Relaxed structures from a DFT study of the reaction NH3* → NH2* + H* on Rh(111) precovered with 3.0 CH2CHCH2 per nm²

They can include metastable forms and reference structures, such as a clean host or a free molecule. Learned potentials proposed many of the starting structures, and made any amorphous part.

A slab (C9H15Rh64), relaxed in rev-vdW-DF2 with the first 32 atoms held:
88
Lattice="10.7803 0 0 -5.3901 9.336 0 0 0 22.5" pbc="T T F"
Rh 0 1.556 6
Rh 2.695 1.556 6
Rh 5.39 1.556 6
Rh 8.085 1.556 6
Rh -1.347 3.89 6
Rh 1.347 3.89 6
Rh 4.043 3.89 6
Rh 6.738 3.89 6
Rh -2.695 6.224 6
Rh 0 6.224 6
Rh 2.695 6.224 6
Rh 5.39 6.224 6
Rh -4.043 8.558 6
Rh -1.348 8.558 6
Rh 1.348 8.558 6
Rh 4.043 8.558 6
Rh 1.347 0.778 8.2
Rh 4.043 0.778 8.2
Rh 6.738 0.778 8.2
Rh 9.433 0.778 8.2
Rh 0 3.112 8.2
Rh 2.695 3.112 8.2
Rh 5.39 3.112 8.2
Rh 8.085 3.112 8.2
Rh -1.347 5.446 8.2
Rh 1.347 5.446 8.2
Rh 4.043 5.446 8.2
Rh 6.738 5.446 8.2
Rh -2.695 7.78 8.2
Rh 0 7.78 8.2
Rh 2.695 7.78 8.2
Rh 5.39 7.78 8.2
Rh 10.771 0.005 10.345
Rh 8.069 0.005 10.386
Rh 4.052 2.337 10.356
Rh 6.741 2.345 10.398
Rh 9.41 2.334 10.376
Rh 1.334 2.352 10.373
Rh -0.007 4.674 10.386
Rh 2.681 4.674 10.36
Rh 5.389 4.677 10.387
Rh 8.077 4.667 10.359
Rh -1.337 6.989 10.393
Rh 1.338 7.009 10.399
Rh 4.036 6.992 10.382
Rh 6.73 6.994 10.37
Rh -2.692 9.332 10.358
Rh 0.012 9.335 10.366
Rh 0.008 1.554 12.506
Rh 2.688 1.556 12.521
Rh 5.349 1.578 12.51
Rh -1.381 3.88 12.498
Rh 4.006 3.878 12.506
Rh -2.704 6.25 12.503
Rh 2.693 6.232 12.503
Rh -4.044 8.589 12.507
Rh -1.366 8.58 12.523
Rh 4.065 8.56 12.498
Rh 1.333 3.877 12.626
Rh 6.708 3.917 12.633
Rh 1.346 8.575 12.62
Rh 8.098 1.555 12.723
Rh -0.03 6.215 12.735
Rh 5.368 6.253 12.72
C 7.322 1.012 14.733
C 1.135 4.153 14.703
C 6.462 4.331 14.694
C 0.808 5.573 14.741
C 6.232 5.772 14.71
C 1.613 8.924 14.688
C 8.646 1.525 14.799
C -0.519 6.084 14.813
C 4.947 6.376 14.812
H -3.674 6.415 14.891
H 9.47 0.83 15
H 6.493 1.689 14.966
H 0.336 3.482 15.048
H 5.601 3.741 15.044
H -1.328 5.371 15.011
H 1.63 6.261 14.966
H 2.433 8.274 15.025
H 2.111 3.891 15.132
H 4.096 5.744 15.087
H 8.812 2.535 15.182
H 7.401 4.022 15.171
H -0.693 7.082 15.224
H 4.881 7.413 15.155
H 0.654 8.671 15.156
